Relaxed structures from a DFT study of the CsCl-type NiAl(110) / 12.1 F atoms per nm² / CsCl-type NiAl(110) junction

They can include metastable forms and reference structures, such as a clean host or a free molecule. Learned potentials proposed many of the starting structures, and made any amorphous part.

One of the parted halves (Al29F5Ni29), relaxed in r2SCAN with the first 20 atoms held:
63
Lattice="7.0148 0 0 2.3382 8.267 0 0 0 36" pbc="T T F"
Ni 3.725 0.449 26.678
Al 6.064 1.275 26.678
Ni 1.387 2.102 26.678
Al 3.725 2.929 26.678
Ni 6.064 3.755 26.678
Al 1.387 4.582 26.678
Ni 3.725 5.409 26.678
Al 6.064 6.235 26.678
Ni 8.402 7.062 26.678
Al 3.725 7.889 26.678
Ni 0.218 0.449 28.703
Al 2.556 1.275 28.703
Ni 4.895 2.102 28.703
Al 7.233 2.929 28.703
Ni 2.556 3.755 28.703
Al 4.895 4.582 28.703
Ni 7.233 5.409 28.703
Al 2.556 6.235 28.703
Ni 4.895 7.062 28.703
Al 7.233 7.889 28.703
F 7.258 4.027 17.142
F 4.752 1.707 17.439
F 2.526 3.042 17.41
F 0.327 0.902 17.537
F 5.1 7.866 17.551
Al 1.545 4.441 18.217
Al 3.522 7.815 18.438
Al 3.974 3.064 18.451
Al 5.815 0.857 18.615
Al 6.05 6.674 18.699
Ni 6.011 4.241 18.758
Ni 3.696 5.465 18.866
Ni 8.458 6.741 18.886
Ni 4.943 2.172 20.522
Al 7.257 2.905 20.495
Ni 7.137 7.926 20.547
Ni 0.229 0.4 20.614
Al 2.646 1.228 20.584
Ni 2.563 3.693 20.559
Ni 7.302 5.369 20.642
Al 4.895 4.617 20.712
Ni 4.774 7.112 20.693
Al 2.555 6.205 20.797
Al 6.022 1.247 22.566
Ni 1.367 2.089 22.562
Al 3.722 2.906 22.619
Ni 6.085 3.726 22.618
Al 1.396 4.547 22.644
Al 6.082 6.257 22.592
Ni 8.355 7.07 22.647
Ni 3.707 0.428 22.652
Ni 3.754 5.395 22.703
Al 3.699 7.902 22.696
Al 2.545 1.278 24.642
Ni 4.895 2.091 24.647
Al 7.244 2.916 24.643
Ni 0.19 0.455 24.668
Ni 2.575 3.765 24.665
Al 4.914 4.564 24.666
Ni 7.229 5.403 24.654
Al 2.54 6.241 24.664
Ni 4.891 7.044 24.682
Al 7.217 7.889 24.667

One of the parted halves (Al26FNi26), relaxed in r2SCAN with the first 20 atoms held:
53
Lattice="7.0148 0 0 2.3382 8.267 0 0 0 36" pbc="T T F"
Ni 3.507 0 6.5
Al 5.846 0.827 6.5
Ni 1.169 1.653 6.5
Al 3.507 2.48 6.5
Ni 5.846 3.307 6.5
Al 1.169 4.133 6.5
Ni 3.507 4.96 6.5
Al 5.846 5.787 6.5
Ni 8.184 6.614 6.5
Al 3.507 7.44 6.5
Ni 0 0 8.525
Al 2.338 0.827 8.525
Ni 4.676 1.653 8.525
Al 7.015 2.48 8.525
Ni 2.338 3.307 8.525
Al 4.676 4.133 8.525
Ni 7.015 4.96 8.525
Al 2.338 5.787 8.525
Ni 4.676 6.614 8.525
Al 7.015 7.44 8.525
Ni 3.501 0.003 10.536
Al 5.849 0.821 10.549
Ni 1.173 1.66 10.537
Al 3.507 2.485 10.539
Ni 5.855 3.301 10.522
Ni 3.502 4.97 10.543
Al 1.173 4.136 10.553
Al 5.846 5.787 10.553
Ni 8.187 6.604 10.556
Al 3.501 7.443 10.553
Ni 4.663 1.646 12.546
Al 4.705 4.117 12.518
Al 6.987 7.455 12.546
Al 2.326 0.829 12.564
Al 7.03 2.48 12.554
Ni 2.349 3.314 12.575
Ni 7.047 4.977 12.587
Al 2.34 5.784 12.626
Ni 4.649 6.624 12.582
Ni 9.345 8.241 12.593
Ni 1.188 1.655 14.488
Ni 5.873 3.316 14.461
Ni 3.618 4.83 14.482
Al 5.874 0.915 14.599
Al 5.796 5.74 14.61
Ni 8.031 6.734 14.572
Ni 5.817 8.26 14.557
Al 3.528 2.444 14.687
Al 1.191 4.144 14.7
Al 3.485 7.416 14.714
Ni 2.362 5.766 16.157
Al 6.953 7.5 16.45
F 6.94 7.507 18.096

One of the parted halves (Al29F6Ni29), relaxed in r2SCAN with the first 20 atoms held:
64
Lattice="7.0148 0 0 2.3382 8.267 0 0 0 36" pbc="T T F"
Ni 3.725 0.449 26.678
Al 6.064 1.275 26.678
Ni 1.387 2.102 26.678
Al 3.725 2.929 26.678
Ni 6.064 3.755 26.678
Al 1.387 4.582 26.678
Ni 3.725 5.409 26.678
Al 6.064 6.235 26.678
Ni 8.402 7.062 26.678
Al 3.725 7.889 26.678
Ni 0.218 0.449 28.703
Al 2.556 1.275 28.703
Ni 4.895 2.102 28.703
Al 7.233 2.929 28.703
Ni 2.556 3.755 28.703
Al 4.895 4.582 28.703
Ni 7.233 5.409 28.703
Al 2.556 6.235 28.703
Ni 4.895 7.062 28.703
Al 7.233 7.889 28.703
F 3.111 7.015 15.633
F 7.275 3.971 17.16
Al 3.241 7.339 17.243
F 0.271 0.792 17.403
F 2.608 3.078 17.39
F 5.03 7.779 17.422
F 4.825 1.751 17.511
Al 1.593 4.424 18.166
Al 4.044 3.124 18.461
Al 5.908 0.8 18.599
Ni 6.038 4.402 18.718
Al 5.941 6.807 18.68
Ni 8.452 6.694 18.849
Ni 3.664 5.531 18.874
Al 7.253 2.927 20.484
Ni 2.567 3.7 20.543
Ni 7.143 7.928 20.505
Al 2.645 1.203 20.56
Ni 4.946 2.15 20.554
Ni 0.203 0.452 20.669
Al 4.896 4.61 20.697
Ni 7.294 5.395 20.656
Al 2.557 6.27 20.793
Ni 4.815 7.081 20.781
Al 6.033 1.26 22.586
Ni 1.383 2.102 22.552
Al 3.727 2.912 22.608
Ni 6.095 3.731 22.614
Al 1.404 4.56 22.631
Al 6.088 6.245 22.621
Ni 3.723 0.43 22.65
Ni 3.751 5.397 22.699
Ni 8.344 7.084 22.657
Al 3.698 7.916 22.699
Al 2.548 1.284 24.64
Ni 4.896 2.096 24.646
Al 7.248 2.918 24.64
Ni 0.191 0.453 24.674
Ni 2.576 3.767 24.652
Al 4.913 4.566 24.664
Ni 7.232 5.401 24.656
Al 2.541 6.241 24.662
Ni 4.89 7.053 24.683
Al 7.218 7.892 24.674

One of the parted halves (Al26F3Ni26), relaxed in r2SCAN with the first 20 atoms held:
55
Lattice="7.0148 0 0 2.3382 8.267 0 0 0 36" pbc="T T F"
Ni 3.507 0 6.5
Al 5.846 0.827 6.5
Ni 1.169 1.653 6.5
Al 3.507 2.48 6.5
Ni 5.846 3.307 6.5
Al 1.169 4.133 6.5
Ni 3.507 4.96 6.5
Al 5.846 5.787 6.5
Ni 8.184 6.614 6.5
Al 3.507 7.44 6.5
Ni 0 0 8.525
Al 2.338 0.827 8.525
Ni 4.676 1.653 8.525
Al 7.015 2.48 8.525
Ni 2.338 3.307 8.525
Al 4.676 4.133 8.525
Ni 7.015 4.96 8.525
Al 2.338 5.787 8.525
Ni 4.676 6.614 8.525
Al 7.015 7.44 8.525
Ni 3.502 0 10.537
Al 5.85 0.824 10.536
Ni 1.172 1.657 10.548
Al 3.504 2.484 10.53
Ni 5.851 3.301 10.527
Al 8.176 4.145 10.563
Ni 3.493 4.974 10.55
Al 5.85 5.786 10.553
Ni 8.196 6.607 10.552
Al 3.511 7.437 10.562
Ni 4.677 1.658 12.529
Al 7.033 2.491 12.548
Al 4.708 4.114 12.504
Al 6.993 7.464 12.53
Al 2.332 0.825 12.56
Ni 2.349 3.317 12.551
Ni 7.013 5.003 12.637
Al 2.331 5.796 12.635
Ni 4.686 6.592 12.601
Ni 9.342 8.257 12.572
Ni 5.878 3.32 14.447
Ni 1.18 1.658 14.47
Ni 3.646 4.83 14.454
Ni 5.831 8.264 14.477
Al 5.849 0.902 14.639
Ni 7.995 6.789 14.551
Al 3.52 2.453 14.68
Al 1.225 4.16 14.675
Al 3.467 7.417 14.66
Al 5.784 5.748 14.919
Ni 2.407 5.758 16.139
F 5.923 5.999 16.785
Al 7.23 7.212 16.809
F 4.44 0.293 17.65
F 8.453 6.395 17.726

One of the parted halves (Al29F4Ni29), relaxed in r2SCAN with the first 20 atoms held:
62
Lattice="7.0148 0 0 2.3382 8.267 0 0 0 36" pbc="T T F"
Ni 3.725 0.449 26.678
Al 6.064 1.275 26.678
Ni 1.387 2.102 26.678
Al 3.725 2.929 26.678
Ni 6.064 3.755 26.678
Al 1.387 4.582 26.678
Ni 3.725 5.409 26.678
Al 6.064 6.235 26.678
Ni 8.402 7.062 26.678
Al 3.725 7.889 26.678
Ni 0.218 0.449 28.703
Al 2.556 1.275 28.703
Ni 4.895 2.102 28.703
Al 7.233 2.929 28.703
Ni 2.556 3.755 28.703
Al 4.895 4.582 28.703
Ni 7.233 5.409 28.703
Al 2.556 6.235 28.703
Ni 4.895 7.062 28.703
Al 7.233 7.889 28.703
F 4.675 1.74 17.435
F 0.279 0.902 17.514
F 2.374 3.1 17.464
F 5.067 7.893 17.529
Al 3.94 3.123 18.429
Al 3.501 7.821 18.436
Al 1.507 4.426 18.481
Al 5.788 0.909 18.609
Al 6.023 6.657 18.644
Ni 6.079 4.26 18.777
Ni 8.421 6.75 18.84
Ni 3.734 5.469 18.873
Ni 4.952 2.201 20.524
Al 7.279 2.909 20.468
Ni 7.138 7.947 20.517
Ni 0.229 0.411 20.603
Al 2.656 1.235 20.582
Ni 2.619 3.696 20.62
Al 4.907 4.638 20.727
Ni 7.282 5.409 20.69
Ni 4.791 7.115 20.684
Al 2.549 6.219 20.764
Ni 3.714 0.431 22.647
Al 6.029 1.258 22.558
Ni 1.38 2.103 22.561
Al 3.742 2.909 22.643
Ni 6.106 3.731 22.607
Al 1.407 4.559 22.648
Al 6.073 6.269 22.614
Ni 8.355 7.086 22.635
Ni 3.743 5.407 22.705
Al 3.702 7.908 22.681
Al 2.548 1.281 24.641
Al 7.247 2.919 24.642
Ni 0.194 0.461 24.659
Ni 4.901 2.09 24.65
Ni 2.576 3.771 24.674
Al 4.916 4.565 24.662
Ni 7.23 5.405 24.654
Al 2.537 6.248 24.663
Ni 4.884 7.046 24.682
Al 7.219 7.891 24.667

One of the parted halves (Al26F2Ni26), relaxed in r2SCAN with the first 20 atoms held:
54
Lattice="7.0148 0 0 2.3382 8.267 0 0 0 36" pbc="T T F"
Ni 3.507 0 6.5
Al 5.846 0.827 6.5
Ni 1.169 1.653 6.5
Al 3.507 2.48 6.5
Ni 5.846 3.307 6.5
Al 1.169 4.133 6.5
Ni 3.507 4.96 6.5
Al 5.846 5.787 6.5
Ni 8.184 6.614 6.5
Al 3.507 7.44 6.5
Ni 0 0 8.525
Al 2.338 0.827 8.525
Ni 4.676 1.653 8.525
Al 7.015 2.48 8.525
Ni 2.338 3.307 8.525
Al 4.676 4.133 8.525
Ni 7.015 4.96 8.525
Al 2.338 5.787 8.525
Ni 4.676 6.614 8.525
Al 7.015 7.44 8.525
Ni 3.494 0.003 10.536
Al 5.846 0.823 10.543
Ni 1.172 1.655 10.544
Al 3.507 2.484 10.537
Ni 5.855 3.303 10.53
Ni 3.499 4.971 10.548
Al 5.847 5.785 10.546
Al 1.172 4.135 10.553
Ni 8.191 6.603 10.556
Al 3.5 7.441 10.551
Ni 4.666 1.652 12.544
Al 4.699 4.118 12.523
Al 6.982 7.458 12.527
Al 2.33 0.819 12.578
Al 7.032 2.481 12.556
Ni 2.35 3.307 12.562
Ni 7.04 4.98 12.588
Al 2.339 5.782 12.643
Ni 4.656 6.611 12.565
Ni 9.34 8.243 12.578
Ni 1.186 1.642 14.488
Ni 5.872 3.319 14.461
Ni 3.624 4.833 14.514
Ni 7.999 6.777 14.543
Ni 5.84 8.233 14.543
Al 5.868 0.912 14.601
Al 5.8 5.754 14.632
Al 3.519 2.441 14.687
Al 1.206 4.141 14.679
Al 3.473 7.388 14.698
Ni 2.295 5.747 16.167
Al 7.09 7.438 16.647
F 8.069 6.363 17.599
F 4.076 0.179 17.766

One of the parted halves (Al29F5Ni29), relaxed in r2SCAN with the first 20 atoms held:
63
Lattice="7.0148 0 0 2.3382 8.267 0 0 0 36" pbc="T T F"
Ni 3.725 0.449 26.678
Al 6.064 1.275 26.678
Ni 1.387 2.102 26.678
Al 3.725 2.929 26.678
Ni 6.064 3.755 26.678
Al 1.387 4.582 26.678
Ni 3.725 5.409 26.678
Al 6.064 6.235 26.678
Ni 8.402 7.062 26.678
Al 3.725 7.889 26.678
Ni 0.218 0.449 28.703
Al 2.556 1.275 28.703
Ni 4.895 2.102 28.703
Al 7.233 2.929 28.703
Ni 2.556 3.755 28.703
Al 4.895 4.582 28.703
Ni 7.233 5.409 28.703
Al 2.556 6.235 28.703
Ni 4.895 7.062 28.703
Al 7.233 7.889 28.703
F 7.258 4.027 17.141
F 4.753 1.708 17.44
F 2.527 3.042 17.408
F 0.326 0.901 17.537
F 5.098 7.861 17.549
Al 1.545 4.44 18.215
Al 3.52 7.814 18.437
Al 3.973 3.064 18.451
Al 5.814 0.857 18.616
Al 6.049 6.672 18.698
Ni 6.012 4.239 18.759
Ni 3.694 5.465 18.867
Ni 8.457 6.74 18.886
Ni 4.943 2.172 20.523
Al 7.257 2.904 20.495
Ni 7.136 7.925 20.546
Ni 0.228 0.398 20.614
Al 2.645 1.227 20.584
Ni 2.563 3.692 20.558
Ni 7.3 5.369 20.643
Al 4.894 4.616 20.712
Ni 4.774 7.111 20.693
Al 2.554 6.205 20.798
Al 6.022 1.247 22.566
Ni 1.367 2.089 22.562
Al 3.721 2.906 22.619
Ni 6.085 3.726 22.618
Al 1.396 4.546 22.644
Al 6.082 6.257 22.592
Ni 8.354 7.07 22.647
Ni 3.707 0.428 22.652
Ni 3.753 5.395 22.703
Al 3.699 7.902 22.696
Al 2.545 1.278 24.642
Ni 4.895 2.092 24.647
Al 7.244 2.916 24.643
Ni 0.19 0.456 24.668
Ni 2.575 3.765 24.665
Al 4.914 4.564 24.666
Ni 7.229 5.403 24.653
Al 2.54 6.241 24.664
Ni 4.891 7.044 24.681
Al 7.218 7.889 24.667

One of the parted halves (Al26F3Ni25), relaxed in r2SCAN with the first 20 atoms held:
54
Lattice="7.0148 0 0 2.3382 8.267 0 0 0 36" pbc="T T F"
Ni 3.507 0 6.5
Al 5.846 0.827 6.5
Ni 1.169 1.653 6.5
Al 3.507 2.48 6.5
Ni 5.846 3.307 6.5
Al 1.169 4.133 6.5
Ni 3.507 4.96 6.5
Al 5.846 5.787 6.5
Ni 8.184 6.614 6.5
Al 3.507 7.44 6.5
Ni 0 0 8.525
Al 2.338 0.827 8.525
Ni 4.676 1.653 8.525
Al 7.015 2.48 8.525
Ni 2.338 3.307 8.525
Al 4.676 4.133 8.525
Ni 7.015 4.96 8.525
Al 2.338 5.787 8.525
Ni 4.676 6.614 8.525
Al 7.015 7.44 8.525
Ni 3.505 0.001 10.545
Ni 1.172 1.652 10.549
Al 3.52 2.476 10.539
Al 1.172 4.134 10.532
Ni 3.504 4.962 10.54
Al 5.836 5.794 10.544
Ni 8.178 6.614 10.535
Al 5.853 0.824 10.56
Ni 5.859 3.314 10.552
Al 3.497 7.445 10.561
Ni 2.346 3.304 12.524
Al 4.68 4.129 12.542
Ni 7.022 4.97 12.537
Al 7.003 7.441 12.546
Al 2.33 0.83 12.555
Ni 4.687 1.638 12.581
Al 7.016 2.482 12.563
Al 2.346 5.778 12.551
Ni 4.653 6.62 12.585
Ni 9.342 8.259 12.647
Ni 3.483 0 14.438
Ni 1.163 1.656 14.45
Ni 3.53 4.925 14.443
Ni 8.151 6.565 14.448
Ni 5.829 3.308 14.454
Al 3.481 2.479 14.658
Al 8.178 4.124 14.653
Al 5.864 5.768 14.656
Al 5.815 0.863 14.82
Al 3.539 7.422 14.816
F 5.789 0.525 16.677
Al 8.481 7.038 16.704
F 3.238 7.283 16.675
F 7.984 6.333 18.097

One of the parted halves (Al29F4Ni30), relaxed in r2SCAN with the first 20 atoms held:
63
Lattice="7.0148 0 0 2.3382 8.267 0 0 0 36" pbc="T T F"
Ni 3.725 0.449 26.678
Al 6.064 1.275 26.678
Ni 1.387 2.102 26.678
Al 3.725 2.929 26.678
Ni 6.064 3.755 26.678
Al 1.387 4.582 26.678
Ni 3.725 5.409 26.678
Al 6.064 6.235 26.678
Ni 8.402 7.062 26.678
Al 3.725 7.889 26.678
Ni 0.218 0.449 28.703
Al 2.556 1.275 28.703
Ni 4.895 2.102 28.703
Al 7.233 2.929 28.703
Ni 2.556 3.755 28.703
Al 4.895 4.582 28.703
Ni 7.233 5.409 28.703
Al 2.556 6.235 28.703
Ni 4.895 7.062 28.703
Al 7.233 7.889 28.703
Ni 2.482 5.998 17.01
F 4.709 1.731 17.413
F 0.314 0.963 17.542
F 2.361 2.952 17.537
F 5.106 7.93 17.559
Al 3.935 3.074 18.44
Al 3.502 7.822 18.411
Al 1.487 4.382 18.483
Al 5.809 0.933 18.618
Al 6.015 6.653 18.661
Ni 6.077 4.215 18.793
Ni 3.795 5.429 18.832
Ni 8.358 6.797 18.813
Ni 4.945 2.198 20.521
Al 7.28 2.9 20.49
Ni 7.133 7.946 20.544
Ni 0.232 0.402 20.602
Al 2.656 1.229 20.598
Ni 2.621 3.708 20.616
Al 4.913 4.635 20.742
Ni 7.296 5.405 20.667
Al 2.545 6.215 20.739
Ni 4.764 7.108 20.663
Al 6.028 1.255 22.561
Ni 1.383 2.103 22.57
Al 3.745 2.911 22.646
Ni 6.114 3.735 22.606
Al 1.409 4.563 22.646
Al 6.076 6.275 22.6
Ni 8.363 7.081 22.636
Ni 3.709 0.435 22.661
Ni 3.736 5.412 22.703
Al 3.701 7.907 22.682
Al 2.548 1.281 24.645
Al 7.247 2.921 24.643
Ni 0.194 0.46 24.664
Ni 4.903 2.092 24.659
Ni 2.577 3.771 24.675
Al 4.917 4.568 24.658
Ni 7.229 5.407 24.65
Al 2.538 6.249 24.665
Ni 4.886 7.046 24.68
Al 7.22 7.89 24.666

One of the parted halves (Al26F3Ni26, net moment 0.8 μB), relaxed in r2SCAN with the first 20 atoms held:
55
Lattice="7.0148 0 0 2.3382 8.267 0 0 0 36" pbc="T T F"
Ni 3.507 0 6.5
Al 5.846 0.827 6.5
Ni 1.169 1.653 6.5
Al 3.507 2.48 6.5
Ni 5.846 3.307 6.5
Al 1.169 4.133 6.5
Ni 3.507 4.96 6.5
Al 5.846 5.787 6.5
Ni 8.184 6.614 6.5
Al 3.507 7.44 6.5
Ni 0 0 8.525
Al 2.338 0.827 8.525
Ni 4.676 1.653 8.525
Al 7.015 2.48 8.525
Ni 2.338 3.307 8.525
Al 4.676 4.133 8.525
Ni 7.015 4.96 8.525
Al 2.338 5.787 8.525
Ni 4.676 6.614 8.525
Al 7.015 7.44 8.525
Al 5.849 0.822 10.538
Ni 1.17 1.656 10.547
Al 3.504 2.482 10.531
Ni 5.852 3.299 10.524
Ni 3.494 4.971 10.549
Ni 8.195 6.606 10.55
Ni 5.84 8.266 10.537
Al 8.176 4.143 10.564
Al 5.849 5.785 10.553
Al 3.51 7.436 10.563
Ni 4.676 1.655 12.534
Al 7.032 2.488 12.55
Al 4.709 4.109 12.504
Al 6.991 7.459 12.532
Al 2.329 0.823 12.556
Ni 2.352 3.313 12.554
Ni 7.01 5 12.637
Al 2.328 5.793 12.626
Ni 4.684 6.587 12.603
Ni 9.337 8.254 12.575
Ni 5.876 3.312 14.449
Ni 3.64 4.833 14.444
Ni 3.483 0.001 14.47
Ni 1.18 1.651 14.469
Al 5.847 0.893 14.646
Ni 8.006 6.777 14.551
Al 3.518 2.453 14.684
Al 1.215 4.148 14.671
Al 3.468 7.42 14.66
Al 5.786 5.747 14.914
Ni 2.406 5.743 16.163
F 5.921 6.007 16.785
Al 7.273 7.166 16.821
F 4.528 0.28 17.632
F 8.452 6.315 17.771
